Relaxed structures from a DFT study of the aqueous equilibrium [B(OH)4]⁻ + C2H5NO2 ⇌ [B(C2H4NO2)(OH)3]⁻ + H2O; ligand, in any protonation state: glycinate

They can include metastable forms and fragments. Learned potentials proposed many of the starting structures.

A dissolved species (1 B, 2 C, 7 H, 1 N and 5 O atoms, charge -1, singlet), relaxed in B3LYP-D4 in a continuum of water:
16
pbc="F F F"
B 1.046 -0.221 0.909
N 0.557 0.111 -0.67
C -0.779 -0.321 -1.146
C -1.959 0.494 -0.6
O -3.09 0.162 -1.033
O -1.73 1.427 0.221
H 1.259 -0.347 -1.26
H 0.673 1.115 -0.848
H -0.811 -0.262 -2.244
H -0.922 -1.375 -0.87
O 0.403 0.744 1.767
O 0.724 -1.613 1.164
O 2.491 -0.105 0.906
H -0.418 1.082 1.345
H -0.203 -1.716 1.418
H 2.76 0.823 0.944

A dissolved species (1 B, 2 C, 7 H, 1 N and 5 O atoms, charge -1, singlet), relaxed in B3LYP-D4 in a continuum of water:
16
pbc="F F F"
B 0.222 1.012 -0.935
N 0.237 0.504 0.671
C 0.234 -0.942 1
C -1.106 -1.656 0.777
O -2.079 -0.999 0.309
O -1.13 -2.871 1.097
H 1.089 0.909 1.072
H -0.535 0.967 1.164
H 1.002 -1.438 0.391
H 0.513 -1.077 2.055
O 0.6 2.411 -0.905
O -1.126 0.874 -1.421
O 1.232 0.228 -1.63
H 1.561 2.518 -0.872
H -1.61 0.202 -0.892
H 0.896 -0.643 -1.88

A dissolved species (1 B, 2 C, 7 H, 1 N and 5 O atoms, charge -1, singlet), relaxed in B3LYP-D4 in a continuum of water:
16
pbc="F F F"
B 0.033 -0.423 1.297
N 0.771 0.223 -0.076
C -0.045 0.895 -1.116
C -0.907 -0.039 -1.975
O -1.566 0.522 -2.885
O -0.898 -1.279 -1.731
H 1.341 -0.511 -0.513
H 1.447 0.907 0.278
H 0.618 1.455 -1.792
H -0.703 1.622 -0.62
O -0.526 -1.697 0.929
O 1.09 -0.534 2.29
O -0.976 0.524 1.726
H -0.756 -1.695 -0.026
H 1.662 -1.292 2.106
H -0.584 1.322 2.108

A dissolved species with 12 outer waters (1 B, 2 C, 31 H, 1 N and 17 O atoms, charge -1, singlet), relaxed in B3LYP-D4 in a continuum of water:
52
pbc="F F F"
B -0.319 -0.169 0.353
N 0.593 0.87 -0.521
C -0.052 1.829 -1.445
C -0.517 1.254 -2.782
O -0.819 2.098 -3.669
O -0.587 0.003 -2.937
H 1.33 0.333 -1.019
H 1.105 1.446 0.17
H 0.648 2.649 -1.659
H -0.926 2.271 -0.945
O -0.909 -1.15 -0.538
O 0.596 -0.788 1.325
O -1.353 0.583 1.044
H -0.847 -0.858 -1.475
H 1.225 -1.409 0.906
H -1.003 1.173 1.741
O 1.787 2.851 1.297
H 1.093 2.734 1.988
H 2.613 2.596 1.732
O -0.474 -3.736 0.064
H -0.689 -3.692 1.016
H -0.68 -2.81 -0.237
O 2.116 -2.852 0.089
H 2.731 -3.403 0.596
H 1.253 -3.338 0.073
O -0.189 -1.893 5.263
H -0.962 -1.535 5.725
H -0.539 -2.227 4.398
O 1.486 -1.279 -4.187
H 1.239 -2.203 -4.346
H 0.668 -0.853 -3.84
O 2.731 -0.803 -1.714
H 2.359 -1.047 -2.59
H 2.553 -1.575 -1.135
O -3.182 -1.107 2.112
H -3.593 -0.668 2.872
H -2.554 -0.435 1.731
O 1.217 0.083 3.843
H 0.752 -0.561 4.424
H 1.056 -0.254 2.927
O -0.944 -2.632 2.739
H -0.346 -1.993 2.28
H -1.83 -2.221 2.599
O -0.214 2.215 3.076
H 0.265 1.481 3.548
H -0.624 2.766 3.759
O -0.693 4.799 -3.259
H -0.737 3.821 -3.403
H -1.077 5.183 -4.061
O -1.589 1.104 -6.099
H -1.318 1.462 -5.216
H -1.851 1.884 -6.61
